Relaxed surfaces of CoCuGa3 (P3m1)

Miller indices refer to the conventional cell with roughly a = 4.1 Å, c = 4.9 Å. A slab's termination, or an adsorbate's site, needn't be the most stable one. Unless it was free, the lattice is the bulk crystal's, which may come from another functional.

A (10-10) slab (3 Co, 3 Cu and 9 Ga atoms), relaxed in RPBE with the first 5 atoms held:
15
Lattice="4.1671 0 0 0 4.9895 0 0 0 23.7634" pbc="T T F"
Ga 2.084 0.302 10.679
Co 0 0.674 11.882
Ga 0 3.172 11.882
Ga 2.084 1.808 13.085
Cu 2.084 4.291 13.085
Ga 0 0.514 7.082
Co 2.084 0.647 8.236
Ga 2.084 3.153 8.164
Ga 0 1.817 9.531
Cu 0 4.289 9.495
Ga 0 0.301 14.235
Co 2.084 0.677 15.492
Ga 2.084 3.179 15.649
Cu 0 4.271 16.542
Ga 0 1.754 16.564

A (10-10) slab with H added as an adsorbate (6 Co, 6 Cu, 18 Ga and 1 H atoms), relaxed in RPBE with the first 20 atoms held:
31
Lattice="4.1671 4.9895 0 -4.1671 4.9895 0 0 0 23.7634" pbc="T T F"
Ga 0 0.514 5.832
Ga 0 5.504 5.832
Ga -2.084 3.153 6.914
Ga 2.084 3.153 6.914
Co -2.084 5.636 6.986
Co 2.084 5.636 6.986
Cu 0 4.289 8.245
Cu 0 9.278 8.245
Ga 0 1.817 8.281
Ga 0 6.807 8.281
Ga -2.084 5.291 9.429
Ga 2.084 5.291 9.429
Co 0 0.674 10.632
Ga 0 3.172 10.632
Co 0 5.663 10.632
Ga 0 8.162 10.632
Cu -2.084 4.291 11.835
Cu 2.084 4.291 11.835
Ga -2.084 6.797 11.835
Ga 2.084 6.797 11.835
Ga 0.006 0.312 12.996
Ga -0.01 5.292 12.989
Ga -2.084 3.164 14.274
Co 2.063 5.67 14.266
Ga 2.044 3.175 14.431
Co -2.087 5.616 14.365
Ga -0.044 1.751 15.336
Cu -0.039 4.284 15.33
Ga 0.056 6.778 15.314
Cu -0.038 9.252 15.285
H -1.519 5.272 15.822

A (10-10) slab with H added as an adsorbate (6 Co, 6 Cu, 18 Ga and 1 H atoms), relaxed in RPBE with the first 20 atoms held:
31
Lattice="4.1671 4.9895 0 -4.1671 4.9895 0 0 0 23.7634" pbc="T T F"
Ga 0 0.514 5.832
Ga 0 5.504 5.832
Ga -2.084 3.153 6.914
Ga 2.084 3.153 6.914
Co -2.084 5.636 6.986
Co 2.084 5.636 6.986
Cu 0 4.289 8.245
Cu 0 9.278 8.245
Ga 0 1.817 8.281
Ga 0 6.807 8.281
Ga -2.084 5.291 9.429
Ga 2.084 5.291 9.429
Co 0 0.674 10.632
Ga 0 3.172 10.632
Co 0 5.663 10.632
Ga 0 8.162 10.632
Cu -2.084 4.291 11.835
Cu 2.084 4.291 11.835
Ga -2.084 6.797 11.835
Ga 2.084 6.797 11.835
Ga -0.007 0.302 12.994
Ga 0.007 5.292 12.994
Ga 2.084 3.156 14.261
Co -2.084 5.663 14.282
Co 2.084 5.606 14.383
Ga -2.084 3.17 14.45
Ga 0.046 1.766 15.322
Cu 0.016 4.269 15.309
Ga -0.046 6.755 15.322
Cu -0.016 9.259 15.309
H 2.084 5.169 15.862

A (10-10) slab with S added as an adsorbate (6 Co, 6 Cu, 18 Ga and 1 S atoms), relaxed in RPBE with the first 20 atoms held:
31
Lattice="4.1671 4.9895 0 -4.1671 4.9895 0 0 0 23.7634" pbc="T T F"
Ga 0 0.514 5.832
Ga 0 5.504 5.832
Ga -2.084 3.153 6.914
Ga 2.084 3.153 6.914
Co -2.084 5.636 6.986
Co 2.084 5.636 6.986
Cu 0 4.289 8.245
Cu 0 9.278 8.245
Ga 0 1.817 8.281
Ga 0 6.807 8.281
Ga -2.084 5.291 9.429
Ga 2.084 5.291 9.429
Co 0 0.674 10.632
Ga 0 3.172 10.632
Co 0 5.663 10.632
Ga 0 8.162 10.632
Cu -2.084 4.291 11.835
Cu 2.084 4.291 11.835
Ga -2.084 6.797 11.835
Ga 2.084 6.797 11.835
Ga -0.013 5.294 12.975
Ga 0.013 0.313 13.058
Ga -2.116 3.172 14.239
Co 2.065 5.696 14.219
Ga 2.067 3.155 14.321
Co -2.04 5.603 14.325
Cu 0.034 4.25 15.252
Ga 0.038 6.737 15.293
Cu -0.103 9.19 15.393
Ga -0.121 1.821 15.478
S -2.79 5.461 16.579

A (10-10) slab with S added as an adsorbate (6 Co, 6 Cu, 18 Ga and 1 S atoms), relaxed in RPBE with the first 20 atoms held:
31
Lattice="4.1671 4.9895 0 -4.1671 4.9895 0 0 0 23.7634" pbc="T T F"
Ga 0 1.754 5.949
Ga 0 6.743 5.949
Cu 0 4.271 5.971
Cu 0 9.261 5.971
Ga -2.084 3.179 6.864
Ga 2.084 3.179 6.864
Co -2.084 5.667 7.022
Co 2.084 5.667 7.022
Ga 0 0.301 8.279
Ga 0 5.291 8.279
Cu -2.084 4.291 9.429
Cu 2.084 4.291 9.429
Ga -2.084 6.797 9.429
Ga 2.084 6.797 9.429
Co 0 0.674 10.632
Ga 0 3.172 10.632
Co 0 5.663 10.632
Ga 0 8.162 10.632
Ga -2.084 5.291 11.835
Ga 2.084 5.291 11.835
Ga -0.033 6.784 12.928
Ga 0.014 1.812 13.013
Cu -0.015 9.265 13.001
Cu 0 4.289 13.142
Co 2.09 5.685 14.243
Ga 2.126 3.193 14.291
Co -2.142 5.581 14.304
Ga -2.076 3.15 14.359
Ga -0.077 0.329 15.426
Ga 0.169 5.761 15.511
S -1.713 6.838 16.298

A (10-10) slab with S added as an adsorbate (6 Co, 6 Cu, 18 Ga and 1 S atoms), relaxed in RPBE with the first 20 atoms held:
31
Lattice="4.1671 4.9895 0 -4.1671 4.9895 0 0 0 23.7634" pbc="T T F"
Ga 0 1.754 5.949
Ga 0 6.743 5.949
Cu 0 4.271 5.971
Cu 0 9.261 5.971
Ga -2.084 3.179 6.864
Ga 2.084 3.179 6.864
Co -2.084 5.667 7.022
Co 2.084 5.667 7.022
Ga 0 0.301 8.279
Ga 0 5.291 8.279
Cu -2.084 4.291 9.429
Cu 2.084 4.291 9.429
Ga -2.084 6.797 9.429
Ga 2.084 6.797 9.429
Co 0 0.674 10.632
Ga 0 3.172 10.632
Co 0 5.663 10.632
Ga 0 8.162 10.632
Ga -2.084 5.291 11.835
Ga 2.084 5.291 11.835
Ga 0.034 1.804 12.964
Ga -0.034 6.794 12.964
Cu 0.029 4.278 13.066
Cu -0.029 9.267 13.066
Co -2.084 5.541 14.243
Ga 2.084 3.215 14.32
Co 2.084 5.71 14.285
Ga -2.084 3.142 14.358
Ga -0.036 0.582 15.469
Ga 0.036 5.572 15.469
S -2.084 6.819 16.273
